HfNb3PdIn (P1)

This crystal was built from Nb4PdIn (Cmmm; itself a constructed crystal) by replacing 25% of the Nb by Hf in an ordered pattern.

Method
The geometry is from PBEsol (420 eV cutoff). Values from the machine-learned potential PET-OMat-S and r2SCAN follow a separate relaxation.

Computing times, on virtual CPUs of a shared AMD EPYC server
Method | k-points | One run
PBEsol | 6×6×4 | 2.8 min on 1 CPU
r2SCAN | 6×6×4 | 67 s on 2 CPUs
PET-OMat-S | n/a | under 1 s on 1 CPU
One run is the wall time to compute the 12-atom cell from scratch, at fixed geometry with those k-points, plus any analysis of its bands, orbitals and charges, which differs between methods.

The density of states is a broadened average over interpolated bands, and can be 20% or more from the value at the Fermi level itself.

Structure
data_HfNb3PdIn
_symmetry_space_group_name_H-M 'P1'
_symmetry_Int_Tables_number 1
_cell_length_a 5.601
_cell_length_b 5.602
_cell_length_c 7.223
_cell_angle_alpha 98.71
_cell_angle_beta 98.67
_cell_angle_gamma 102.75
loop_
_atom_site_label
_atom_site_fract_x
_atom_site_fract_y
_atom_site_fract_z
Nb1 0.6685 0.6637 0.6639
Hf1 0.1662 0.1704 0.6729
Nb2 0.3383 0.3384 0.335
Nb3 0.8289 0.8297 0.3362
Nb4 0.3326 0.8369 0.3405
Hf2 0.8358 0.3312 0.334
Nb5 0.1711 0.6698 0.6574
Nb6 0.6599 0.1592 0.6612
Pd1 0.9983 0.0027 0.0025
Pd2 0.5026 0.4988 0.002
In1 0.4961 0.9921 0.9986
In2 0.0018 0.5072 0.9957

Stability
At 0 K, PBEsol finds no imaginary vibration at the zone centre.

Properties
Property | Method and value
Formation energy (eV/atom) | PBEsol gives −0.203, PET-OMat-S gives −0.176, r2SCAN gives −0.215
Volume per atom (Å³) | PBEsol gives 17.88, PET-OMat-S gives 18.76, r2SCAN gives 18.38
Bulk modulus (GPa) | PBEsol gives 155, PET-OMat-S gives 133, r2SCAN gives 148
Density of states within 0.4 eV of E_F (states/eV per atom) | PBEsol gives 0.77, r2SCAN gives 0.76

It has no band gap in PBEsol.